Relaxed point defects in Hf3Al3C5 (P63/mmc)

Each is one defect in a periodic cell, named by the atoms that it adds and removes. Nearby atoms may have rearranged, and its site needn't be the most stable one. Unless it was free, the lattice is the bulk crystal's, which may come from another functional.

O in place of one C atom (Al42C69Hf42O), relaxed in r2SCAN:
154
Lattice="-8.2964 -2.874 0 6.6371 -5.7479 0 0 0 27.3921" pbc="T T T"
Hf -4.986 -2.872 -0.003
Hf 1.66 -2.874 0.011
O -1.653 -6.702 1.421
C 1.635 -6.696 1.361
C -3.31 -3.856 1.356
C -6.642 -3.808 1.361
C -0.013 -3.849 1.364
C 3.336 -3.836 1.36
C -1.641 -0.942 1.351
Hf 0.07 -7.705 2.607
Hf -4.963 -4.793 2.583
Hf 1.655 -4.797 2.586
Hf 4.91 -4.832 2.598
Hf -1.667 -4.709 2.606
Hf -3.314 -1.917 2.558
Hf -0.003 -1.897 2.576
C -1.665 -8.612 4.086
C -3.307 -5.748 4.086
C 3.35 -5.745 4.085
C -4.985 -2.86 4.088
C -1.674 -2.888 4.088
C -0.004 -5.758 4.17
C 1.666 -2.867 4.212
Al -1.69 -6.724 4.84
Al 1.709 -6.711 4.84
Al -6.64 -3.79 4.841
Al -0.03 -3.817 4.828
Al 3.358 -3.846 4.841
Al -1.653 -0.973 4.85
Al -3.334 -3.829 4.851
Al 0.003 -5.75 6.724
Al 1.663 -2.873 6.679
C -1.657 -6.705 6.85
C 1.666 -6.701 6.845
C -6.637 -3.831 6.848
C 0.004 -3.834 6.839
C 3.322 -3.83 6.848
C -3.321 -3.83 6.853
C -1.655 -0.962 6.853
Al -1.658 -8.62 6.96
Al -3.315 -5.747 6.96
Al 3.326 -5.745 6.975
Al -4.98 -2.87 6.967
Al -1.656 -2.88 6.965
Al 0.042 -3.849 8.85
Al -1.623 -6.685 8.865
Al 1.626 -6.685 8.866
Al -6.638 -3.877 8.864
Al -3.318 -3.831 8.881
Al 3.283 -3.806 8.864
Al -1.654 -0.959 8.88
C -3.317 -5.75 9.52
C 3.312 -5.742 9.512
C -8.287 -2.871 9.52
C -4.985 -2.872 9.517
C -1.644 -2.881 9.517
C 0.004 -5.739 9.603
C 1.657 -2.878 9.613
Hf 0.002 -7.662 11.111
Hf -4.983 -4.793 11.122
Hf -1.648 -4.789 11.111
Hf 1.656 -4.784 11.123
Hf 4.98 -4.784 11.102
Hf -3.321 -1.913 11.112
Hf 0.009 -1.924 11.115
C -1.66 -6.706 12.327
C 1.663 -6.71 12.332
C -6.636 -3.833 12.334
C -3.316 -3.826 12.327
C 0.001 -3.829 12.339
C 3.324 -3.831 12.334
C -1.662 -0.955 12.322
Hf -3.316 -5.748 13.69
Hf 0.001 -5.747 13.694
Hf 3.32 -5.747 13.694
Hf -8.294 -2.873 13.688
Hf -4.975 -2.874 13.697
Hf -1.658 -2.871 13.695
Hf 1.661 -2.873 13.706
C 0.006 -7.667 15.049
C -1.657 -4.783 15.049
C 4.974 -4.792 15.049
C -4.975 -4.79 15.061
C 1.66 -4.79 15.061
C -3.317 -1.915 15.061
C 0.001 -1.913 15.06
Hf -1.658 -6.706 16.266
Hf 1.651 -6.704 16.278
Hf -6.636 -3.824 16.287
Hf -3.312 -3.841 16.277
Hf -0.004 -3.834 16.287
Hf 3.326 -3.834 16.287
Hf -1.652 -0.948 16.277
C -1.659 -8.61 17.781
C -3.307 -5.752 17.781
C -0.008 -5.754 17.782
C 3.324 -5.736 17.872
C -4.988 -2.875 17.873
C -1.65 -2.882 17.872
C 1.661 -2.873 17.87
Al -0.038 -7.643 18.542
Al -4.939 -4.814 18.529
Al -1.657 -4.833 18.542
Al 1.621 -4.808 18.529
Al 5.017 -4.766 18.543
Al -3.317 -1.915 18.508
Al 0.004 -1.87 18.529
Al 3.322 -5.745 20.423
Al -4.979 -2.873 20.423
Al -1.657 -2.876 20.423
Al 1.661 -2.873 20.436
C 0 -7.664 20.55
C -4.976 -4.788 20.541
C 1.661 -4.79 20.541
C -3.317 -1.915 20.532
C 0.001 -1.915 20.542
C -1.657 -4.79 20.55
C 4.979 -4.788 20.55
Al -3.317 -5.746 20.698
Al 0.002 -5.748 20.693
Al 0 0 20.699
Al -3.318 -1.915 22.534
Al 0.036 -7.685 22.567
Al -5.013 -4.765 22.552
Al 1.698 -4.77 22.552
Al 4.942 -4.808 22.567
Al -1.655 -4.748 22.567
Al -0.001 -1.958 22.552
C -3.327 -5.738 23.196
C 0.013 -5.744 23.199
C -0.002 -0.011 23.196
C 3.315 -5.756 23.302
C -4.967 -2.873 23.301
C -1.663 -2.865 23.302
C 1.66 -2.874 23.296
Hf -1.658 -6.705 24.807
Hf 1.675 -6.705 24.8
Hf -6.627 -3.85 24.816
Hf -3.324 -3.818 24.798
Hf 0.014 -3.815 24.817
Hf 3.299 -3.829 24.815
Hf -1.667 -0.97 24.798
C -0.014 -7.646 26.042
C -4.965 -4.792 26.041
C -1.665 -4.811 26.042
C 1.651 -4.797 26.042
C 5.001 -4.784 26.042
C -3.318 -1.915 26.027
C -0.001 -1.904 26.041
Hf -3.372 -5.709 27.356
Hf 0.061 -5.72 27.36
Hf 3.324 -5.739 27.388
Hf -1.653 -2.883 27.388
Hf -0.005 -0.064 27.354

Si in place of one C atom (Al42C69Hf42Si), relaxed in r2SCAN:
154
Lattice="-8.2964 -2.874 0 6.6371 -5.7479 0 0 0 27.3921" pbc="T T T"
C -1.661 -6.7 1.315
C 1.668 -6.702 1.311
C -6.631 -3.834 1.315
C -3.319 -3.832 1.308
C -0.001 -3.841 1.311
C 3.311 -3.827 1.311
C -1.664 -0.962 1.315
Hf 0.049 -7.639 2.532
Hf -4.961 -4.801 2.55
Hf -1.658 -4.769 2.55
Hf 4.932 -4.76 2.532
Hf -0.003 -1.971 2.532
Hf -3.337 -1.925 2.55
Hf 1.659 -4.79 2.593
C 3.257 -5.767 4.085
C -3.357 -5.71 4.081
C 0.014 -5.686 4.085
C -4.925 -2.86 4.081
C -1.673 -2.926 4.081
C 1.706 -2.918 4.085
Si 0 0 4.209
Al 1.619 -6.703 4.861
Al -1.665 -6.407 4.913
Al -6.376 -3.976 4.913
Al 3.336 -3.868 4.861
Al -3.319 -3.832 4.852
Al 0.023 -3.798 4.861
Al -1.915 -1.112 4.913
Al 0 0 6.664
C -1.662 -6.678 6.904
C 1.65 -6.704 6.885
C -6.612 -3.844 6.904
C -3.319 -3.832 6.884
C 0.006 -3.825 6.885
C 3.321 -3.841 6.885
C -1.682 -0.974 6.904
Al -3.331 -5.744 7.035
Al 0.005 -5.738 7.029
Al 3.307 -5.749 7.029
Al -4.968 -2.865 7.035
Al -1.656 -2.887 7.035
Al 1.666 -2.883 7.029
Al -1.659 -6.752 8.898
Al 1.657 -6.704 8.919
Al -6.677 -3.809 8.898
Al -3.319 -3.832 8.916
Al 0.002 -3.831 8.919
Al 3.318 -3.835 8.919
Al -1.62 -0.935 8.898
C -3.316 -5.752 9.552
C -0.004 -5.752 9.556
C 3.324 -5.749 9.556
C -4.983 -2.873 9.552
C -1.656 -2.87 9.552
C 1.658 -2.869 9.556
C 0 0 9.653
Hf -0.007 -7.667 11.148
Hf -4.984 -4.788 11.136
Hf -1.658 -4.796 11.136
Hf 1.659 -4.79 11.149
Hf 4.984 -4.794 11.148
Hf -3.313 -1.912 11.136
Hf 0.001 -1.908 11.148
C 1.663 -6.704 12.349
C -3.319 -3.832 12.342
C -0.001 -3.836 12.349
C 3.315 -3.829 12.349
C -1.659 -6.704 12.355
C -6.636 -3.833 12.355
C -1.661 -0.959 12.355
Hf -3.319 -5.747 13.705
Hf 0.001 -5.749 13.712
Hf 3.319 -5.747 13.712
Hf -4.977 -2.874 13.705
Hf -1.66 -2.875 13.705
Hf 1.658 -2.874 13.712
Hf 0 0 13.72
C 0.001 -7.665 15.071
C -4.982 -4.792 15.061
C -1.655 -4.793 15.061
C 1.659 -4.79 15.072
C 4.978 -4.788 15.071
C -3.318 -1.911 15.061
C -0.001 -1.917 15.071
Hf -1.66 -6.7 16.288
Hf 1.663 -6.714 16.281
Hf -6.632 -3.834 16.288
Hf -3.319 -3.832 16.27
Hf -0.009 -3.831 16.281
Hf 3.323 -3.824 16.281
Hf -1.664 -0.961 16.288
C -3.32 -5.738 17.795
C -4.969 -2.878 17.795
C -1.667 -2.88 17.795
C 3.325 -5.756 17.871
C -0.01 -5.75 17.871
C 1.663 -2.865 17.871
C 0 0 17.871
Al 0.031 -7.684 18.518
Al -4.947 -4.771 18.529
Al -1.691 -4.773 18.529
Al 1.659 -4.79 18.502
Al 4.98 -4.753 18.518
Al -3.317 -1.952 18.529
Al -0.033 -1.933 18.518
Al -0.001 -5.748 20.41
Al 3.319 -5.749 20.41
Al 1.66 -2.873 20.41
Al 0 0 20.416
C 0 -7.663 20.524
C -4.978 -4.79 20.532
C -1.659 -4.79 20.532
C 1.659 -4.79 20.516
C 4.978 -4.79 20.524
C -3.318 -1.916 20.532
C 0 -1.916 20.524
Al -3.319 -5.749 20.63
Al -4.978 -2.873 20.63
Al -1.659 -2.874 20.63
Al -0.031 -7.644 22.523
Al -5.009 -4.809 22.534
Al -1.628 -4.807 22.534
Al 1.659 -4.79 22.509
Al 4.976 -4.826 22.523
Al -3.319 -1.88 22.534
Al 0.032 -1.899 22.523
C -3.318 -5.757 23.19
C -4.986 -2.87 23.19
C -1.652 -2.869 23.19
C 0.009 -5.747 23.265
C 3.313 -5.741 23.265
C 1.656 -2.882 23.265
C 0 0 23.264
Hf -1.658 -6.712 24.773
Hf 1.656 -6.699 24.765
Hf -6.643 -3.83 24.773
Hf -3.319 -3.832 24.753
Hf 0.008 -3.833 24.765
Hf 3.314 -3.838 24.765
Hf -1.655 -0.953 24.773
C -0.002 -7.664 25.999
C -4.973 -4.788 25.989
C -1.663 -4.787 25.989
C 1.659 -4.79 26
C 4.979 -4.792 25.999
C -3.319 -1.921 25.989
C 0.001 -1.914 25.999
Hf -3.314 -5.744 27.345
Hf -4.977 -2.88 27.345
Hf -1.665 -2.872 27.345
Hf 3.317 -5.751 27.354
Hf -0.001 -5.745 27.354
Hf 1.663 -2.874 27.354
Hf 0 0 27.368

B in place of one C atom (Al42BC69Hf42), relaxed in r2SCAN:
154
Lattice="-8.2964 -2.874 0 6.6371 -5.7479 0 0 0 27.3921" pbc="T T T"
Hf -0.001 -5.749 -0.001
Hf 3.32 -5.748 -0.001
Hf 1.659 -2.872 -0.001
Hf 0 0 0.008
C -1.659 -6.701 1.349
C 1.66 -6.706 1.347
C -6.633 -3.834 1.349
C -3.319 -3.832 1.342
C -0.001 -3.833 1.347
C 3.318 -3.831 1.347
C -1.663 -0.96 1.349
Hf -0.007 -7.669 2.613
Hf -4.966 -4.804 2.583
Hf -1.653 -4.773 2.583
Hf 1.659 -4.79 2.598
Hf 4.985 -4.793 2.613
Hf -3.337 -1.919 2.583
Hf -0.001 -1.908 2.613
C 3.285 -5.756 4.109
C -3.342 -5.725 4.109
C 0.01 -5.715 4.109
C -4.946 -2.865 4.109
C -1.667 -2.906 4.109
C 1.683 -2.899 4.109
B 0 0 4.169
Al 1.645 -6.703 4.847
Al -1.663 -6.614 4.832
Al -6.556 -3.875 4.832
Al -3.319 -3.832 4.844
Al 0.01 -3.821 4.847
Al 3.323 -3.846 4.847
Al -1.737 -1.007 4.832
Al 0 0 6.543
C -1.661 -6.703 6.858
C 1.654 -6.705 6.86
Al 3.319 -5.754 6.907
Al -3.318 -5.749 6.907
Al -0.006 -5.746 6.907
C -6.634 -3.832 6.858
C -3.319 -3.832 6.861
C 0.004 -3.828 6.86
C 3.32 -3.837 6.86
Al -4.979 -2.874 6.907
Al -1.659 -2.873 6.907
Al 1.664 -2.87 6.907
C -1.661 -0.961 6.858
Al -1.66 -6.755 8.853
Al 1.659 -6.706 8.876
Al -6.679 -3.807 8.853
Al -3.319 -3.832 8.874
Al 0 -3.831 8.876
Al 3.319 -3.832 8.876
Al -1.616 -0.934 8.853
C -3.314 -5.753 9.558
C -0.005 -5.754 9.558
C 3.326 -5.75 9.558
C -4.985 -2.875 9.558
C -1.657 -2.867 9.558
C 1.657 -2.867 9.558
C 0 0 9.652
Hf -0.006 -7.667 11.12
Hf -4.984 -4.787 11.109
Hf -1.659 -4.797 11.109
Hf 1.659 -4.79 11.12
Hf 4.984 -4.794 11.12
Hf -3.312 -1.912 11.109
Hf 0 -1.909 11.12
C -1.659 -6.704 12.346
C 1.663 -6.704 12.341
C -6.636 -3.833 12.346
C -3.319 -3.832 12.334
C 0 -3.836 12.341
C 3.315 -3.83 12.341
C -1.661 -0.959 12.346
Hf -3.319 -5.748 13.696
Hf 0 -5.749 13.702
Hf 3.32 -5.747 13.702
Hf -4.977 -2.873 13.696
Hf -1.659 -2.875 13.696
Hf 1.658 -2.873 13.702
Hf 0 0 13.711
C 0.001 -7.665 15.066
C -4.982 -4.791 15.058
C -1.656 -4.793 15.058
C 1.659 -4.79 15.067
C 4.978 -4.789 15.066
C -3.318 -1.912 15.058
C -0.001 -1.916 15.066
Hf -1.661 -6.7 16.289
Hf 1.663 -6.712 16.282
Hf -6.632 -3.834 16.289
Hf -3.319 -3.832 16.274
Hf -0.007 -3.832 16.282
Hf 3.322 -3.825 16.282
Hf -1.663 -0.962 16.289
C -3.32 -5.739 17.803
C -4.97 -2.877 17.803
C -1.666 -2.879 17.803
C 3.323 -5.755 17.866
C -0.008 -5.748 17.866
C 1.663 -2.867 17.866
C 0 0 17.88
Al 0.031 -7.678 18.526
Al -4.952 -4.774 18.537
Al -1.686 -4.776 18.537
Al 1.659 -4.79 18.514
Al 4.974 -4.757 18.526
Al -3.317 -1.946 18.537
Al -0.027 -1.936 18.526
Al -0.001 -5.748 20.448
Al 3.319 -5.749 20.448
Al 1.66 -2.873 20.448
Al 0 0 20.422
C -0.001 -7.664 20.539
C -4.977 -4.79 20.546
C -1.66 -4.789 20.546
C 1.659 -4.79 20.533
C 4.978 -4.791 20.539
C -3.319 -1.916 20.546
C 0 -1.915 20.539
Al -3.318 -5.749 20.633
Al -4.979 -2.874 20.633
Al -1.658 -2.873 20.633
Al -0.029 -7.649 22.545
Al 1.659 -4.79 22.535
Al 4.98 -4.823 22.545
Al 0.027 -1.898 22.545
Al -5.003 -4.806 22.556
Al -1.633 -4.804 22.556
Al -3.32 -1.886 22.556
C -3.318 -5.757 23.219
C -4.986 -2.87 23.219
C -1.652 -2.869 23.219
C 0.007 -5.748 23.282
C 3.315 -5.742 23.282
C 1.656 -2.88 23.282
C 0 0 23.29
Hf -1.658 -6.712 24.8
Hf 1.657 -6.7 24.794
Hf -6.642 -3.83 24.8
Hf -3.319 -3.832 24.787
Hf 0.006 -3.833 24.794
Hf 3.315 -3.837 24.794
Hf -1.655 -0.954 24.8
C -0.002 -7.663 26.031
C -4.974 -4.788 26.019
C -1.663 -4.787 26.019
C 1.659 -4.79 26.028
C 4.978 -4.792 26.031
C -3.319 -1.92 26.019
C 0.002 -1.915 26.031
Hf -3.315 -5.75 27.385
Hf -4.982 -2.875 27.385
Hf -1.659 -2.87 27.385

N in place of one C atom (Al42C69Hf42N), relaxed in r2SCAN:
154
Lattice="-8.2964 -2.874 0 6.6371 -5.7479 0 0 0 27.3921" pbc="T T T"
Hf -3.315 -5.746 0.01
Hf 0.002 -5.746 -0.002
Hf 3.322 -5.744 0.004
Hf -8.29 -2.874 0.01
Hf 1.662 -2.874 0.014
C -1.659 -6.706 1.374
C 1.658 -6.702 1.355
C -6.63 -3.835 1.381
C -3.318 -3.835 1.363
C 0.001 -3.821 1.37
C 3.329 -3.83 1.379
C -1.646 -0.951 1.373
Hf 0.028 -7.654 2.569
Hf -4.974 -4.778 2.591
Hf -1.649 -4.772 2.569
Hf 1.66 -4.799 2.589
Hf 4.972 -4.798 2.586
Hf -3.321 -1.911 2.573
Hf -0.004 -1.927 2.605
C 3.305 -5.764 4.098
C 0.016 -5.744 4.106
C -4.965 -2.857 4.098
C -1.654 -2.869 4.105
C 1.656 -2.88 4.2
C -1.658 -8.607 4.291
C -3.301 -5.744 4.289
Al -1.592 -6.667 4.775
Al 3.302 -3.892 4.829
Al -6.575 -3.818 4.829
Al -3.31 -3.762 4.839
Al -1.719 -0.981 4.843
Al 1.653 -6.705 4.861
Al -0.034 -3.859 4.85
Al -1.661 -8.616 6.611
Al -3.313 -5.748 6.609
Al 1.658 -2.874 6.717
N -1.661 -6.706 6.841
C -6.645 -3.819 6.844
C 3.333 -3.83 6.843
C 1.638 -6.719 6.863
C -3.296 -3.843 6.852
C -0.008 -3.845 6.853
C -1.661 -0.931 6.853
Al 3.3 -5.746 6.987
Al -4.969 -2.89 6.984
Al -1.652 -2.856 6.968
Al -0.01 -5.753 7.078
Al -6.683 -3.846 8.847
Al 3.326 -3.781 8.847
Al -1.727 -6.745 8.882
Al 1.67 -6.728 8.889
Al -3.306 -3.886 8.86
Al 0.032 -3.791 8.87
Al -1.622 -0.927 8.865
C -0.036 -5.762 9.409
C 3.321 -5.731 9.504
C -4.98 -2.901 9.504
C -1.657 -2.866 9.511
C -1.659 -8.611 9.591
C -3.314 -5.762 9.59
C 1.665 -2.865 9.595
Hf -0.01 -7.679 11.111
Hf -4.984 -4.79 11.109
Hf -1.665 -4.791 11.109
Hf 1.676 -4.775 11.109
Hf 4.973 -4.789 11.127
Hf -3.311 -1.92 11.103
Hf 0.003 -1.913 11.121
C -1.656 -6.705 12.329
C 1.661 -6.706 12.312
C -6.637 -3.828 12.332
C -3.314 -3.831 12.321
C 0.002 -3.837 12.322
C 3.311 -3.833 12.332
C -1.665 -0.961 12.331
Hf 3.316 -5.751 13.695
Hf -3.319 -5.747 13.696
Hf 0.003 -5.748 13.684
Hf 6.634 -5.746 13.696
Hf -4.977 -2.875 13.687
Hf -1.658 -2.875 13.687
Hf 1.661 -2.872 13.698
C 0.001 -7.663 15.049
C -1.658 -4.79 15.049
C -3.319 -1.917 15.049
C -0.001 -1.915 15.05
C -4.977 -4.794 15.056
C 1.664 -4.789 15.058
C 4.974 -4.787 15.058
Hf -1.651 -6.705 16.278
Hf 1.655 -6.713 16.278
Hf -6.64 -3.825 16.279
Hf -3.315 -3.829 16.272
Hf -0.004 -3.831 16.272
Hf 3.32 -3.831 16.288
Hf -1.658 -0.963 16.273
C -0.002 -5.755 17.797
C -8.286 -2.873 17.797
C -4.982 -2.866 17.8
C -1.658 -2.873 17.795
C 3.321 -5.756 17.873
C -3.31 -5.742 17.875
C 1.652 -2.87 17.871
Al 0 -7.663 18.546
Al -4.979 -4.756 18.522
Al -1.625 -4.771 18.533
Al 1.631 -4.807 18.523
Al 5.011 -4.807 18.522
Al -3.317 -1.951 18.533
Al -0.029 -1.897 18.534
Al -3.316 -5.747 20.42
Al 3.321 -5.747 20.424
Al 1.661 -2.873 20.429
C -4.976 -4.79 20.539
C -1.657 -4.789 20.546
C 1.662 -4.789 20.539
C 4.979 -4.789 20.539
C -3.316 -1.915 20.546
C 0.002 -1.915 20.547
Al -1.658 -8.621 20.641
C 0.002 -7.663 20.554
Al 0.003 -5.746 20.638
Al -4.975 -2.874 20.629
Al -1.657 -2.873 20.641
Al 0.005 -7.663 22.576
Al -4.973 -4.821 22.55
Al -1.688 -4.807 22.561
Al 1.691 -4.771 22.551
Al 4.95 -4.771 22.55
Al -3.317 -1.879 22.561
Al 0.033 -1.933 22.562
C 0.006 -5.738 23.227
C 6.631 -5.747 23.226
C -4.969 -2.879 23.231
C -1.657 -2.873 23.224
C -3.323 -5.752 23.301
C 3.32 -5.737 23.299
C 1.671 -2.876 23.298
Hf -1.664 -6.706 24.813
Hf 1.667 -6.697 24.812
Hf -6.631 -3.838 24.815
Hf -3.318 -3.832 24.805
Hf 0.009 -3.832 24.807
Hf 3.32 -3.829 24.823
Hf -1.656 -0.951 24.807
C 0.002 -7.662 26.031
C -4.974 -4.784 26.041
C -1.657 -4.788 26.031
C 1.659 -4.789 26.042
C 4.987 -4.791 26.04
C -3.314 -1.913 26.032
C 0.005 -1.915 26.034
Hf -4.971 -2.873 27.389
Hf -1.656 -2.867 27.389

S in place of one C atom (Al42C69Hf42S), relaxed in r2SCAN:
154
Lattice="-8.2964 -2.874 0 6.6371 -5.7479 0 0 0 27.3921" pbc="T T T"
S -1.658 -6.705 1.38
C 1.652 -6.705 1.352
C -6.624 -3.828 1.359
C -3.314 -3.839 1.352
C -0.008 -3.823 1.358
C 3.316 -3.844 1.359
C -1.654 -0.95 1.352
Hf -3.318 -1.916 2.548
Hf -4.967 -4.811 2.586
Hf 1.636 -4.787 2.585
Hf 0.014 -1.896 2.585
Hf 0.165 -7.764 2.663
Hf 4.809 -4.882 2.664
Hf -1.655 -4.597 2.663
C 3.32 -5.752 4.121
C -4.972 -2.872 4.123
C -1.662 -2.87 4.123
C 1.661 -2.873 4.095
C -3.343 -5.739 4.212
C 0.022 -5.73 4.215
C 0.006 -0.026 4.213
Al -1.659 -6.706 4.805
Al 1.712 -6.713 4.876
Al -6.598 -3.885 4.879
Al -3.335 -3.784 4.876
Al 0.029 -3.77 4.878
Al 3.254 -3.837 4.88
Al -1.691 -0.996 4.878
Al -1.656 -8.62 6.709
Al -3.317 -5.749 6.71
Al 0 -5.746 6.704
C -1.658 -6.705 6.84
C 1.662 -6.703 6.871
C -6.636 -3.833 6.873
C -3.319 -3.831 6.871
C 0.003 -3.83 6.873
C 3.318 -3.83 6.874
C -1.656 -0.959 6.872
Al 3.323 -5.746 7.03
Al -4.978 -2.871 7.024
Al -1.658 -2.876 7.026
Al 1.661 -2.873 7.07
Al -1.657 -6.704 8.843
Al 1.616 -6.679 8.881
Al -3.318 -3.881 8.881
Al -0.005 -3.89 8.886
Al -6.682 -3.796 8.886
Al 3.374 -3.807 8.887
Al -1.612 -0.932 8.882
C 3.323 -5.744 9.512
C -4.98 -2.872 9.513
C -1.656 -2.877 9.512
C 1.661 -2.873 9.5
C -1.66 -8.601 9.623
C -3.298 -5.753 9.623
C -0.014 -5.76 9.624
Hf -0.01 -7.654 11.125
Hf -4.976 -4.789 11.123
Hf -1.658 -4.803 11.125
Hf 1.661 -4.788 11.123
Hf 4.993 -4.782 11.125
Hf -3.317 -1.915 11.101
Hf 0.003 -1.915 11.123
C 1.669 -6.705 12.332
C -6.636 -3.835 12.339
C -3.32 -3.824 12.332
C 0.007 -3.829 12.339
C 3.317 -3.828 12.339
C -1.661 -0.963 12.332
C -1.657 -6.705 12.352
Hf -3.319 -5.748 13.7
Hf 0.002 -5.744 13.7
Hf 3.322 -5.749 13.697
Hf -8.291 -2.874 13.7
Hf -4.975 -2.87 13.697
Hf -1.66 -2.873 13.697
Hf 1.662 -2.873 13.702
C 0.008 -7.665 15.051
C -4.974 -4.788 15.059
C -1.658 -4.783 15.051
C 1.661 -4.791 15.059
C 4.976 -4.793 15.051
C -3.316 -1.915 15.063
C 0.001 -1.914 15.059
Hf -1.657 -6.705 16.267
Hf 1.652 -6.702 16.28
Hf -6.634 -3.828 16.284
Hf -3.314 -3.841 16.28
Hf -0.001 -3.831 16.285
Hf 3.323 -3.834 16.284
Hf -1.65 -0.95 16.28
C -1.657 -8.614 17.783
C -3.311 -5.751 17.783
C -0.004 -5.749 17.786
C 1.661 -2.873 17.818
C 3.321 -5.733 17.87
C -4.988 -2.88 17.873
C -1.646 -2.879 17.874
Al -0.035 -7.643 18.531
Al -4.96 -4.826 18.527
Al -1.658 -4.831 18.531
Al 1.624 -4.784 18.527
Al 5.016 -4.768 18.532
Al -3.317 -1.913 18.499
Al 0.027 -1.883 18.527
Al 3.322 -5.746 20.406
Al -4.978 -2.873 20.398
Al -1.657 -2.875 20.397
C 0.001 -7.664 20.535
C -4.975 -4.788 20.532
C -1.657 -4.789 20.535
C 1.662 -4.79 20.532
C 4.979 -4.788 20.535
C -3.317 -1.915 20.516
C 0 -1.915 20.532
Al 1.661 -2.873 20.552
Al -1.659 -8.621 20.664
Al -3.316 -5.746 20.662
Al 0.002 -5.748 20.653
Al 0.035 -7.682 22.545
Al -4.992 -4.754 22.539
Al -1.655 -4.751 22.545
Al 1.696 -4.793 22.539
Al 4.946 -4.806 22.546
Al -3.317 -1.917 22.512
Al -0.021 -1.946 22.539
C -3.321 -5.74 23.186
C 0.009 -5.747 23.19
C 1.66 -2.873 23.232
C -0.002 -0.006 23.185
C 3.319 -5.76 23.279
C -4.966 -2.868 23.281
C -1.668 -2.867 23.281
Hf -1.657 -6.705 24.79
Hf 1.678 -6.711 24.78
Hf -6.631 -3.841 24.786
Hf -3.32 -3.814 24.78
Hf 0.007 -3.823 24.786
Hf 3.309 -3.83 24.786
Hf -1.671 -0.969 24.78
C -0.003 -7.656 26.008
C -4.984 -4.782 26.001
C -1.662 -4.797 26.009
C 1.671 -4.788 26.002
C 4.988 -4.789 26.008
C -3.317 -1.915 26.013
C -0.002 -1.925 26.002
Hf -3.416 -5.68 27.319
Hf 0.109 -5.696 27.32
Hf -0.009 -0.118 27.32
Hf 3.319 -5.745 27.377
Hf -4.979 -2.876 27.377
Hf -1.656 -2.875 27.377
Hf 1.66 -2.873 27.388
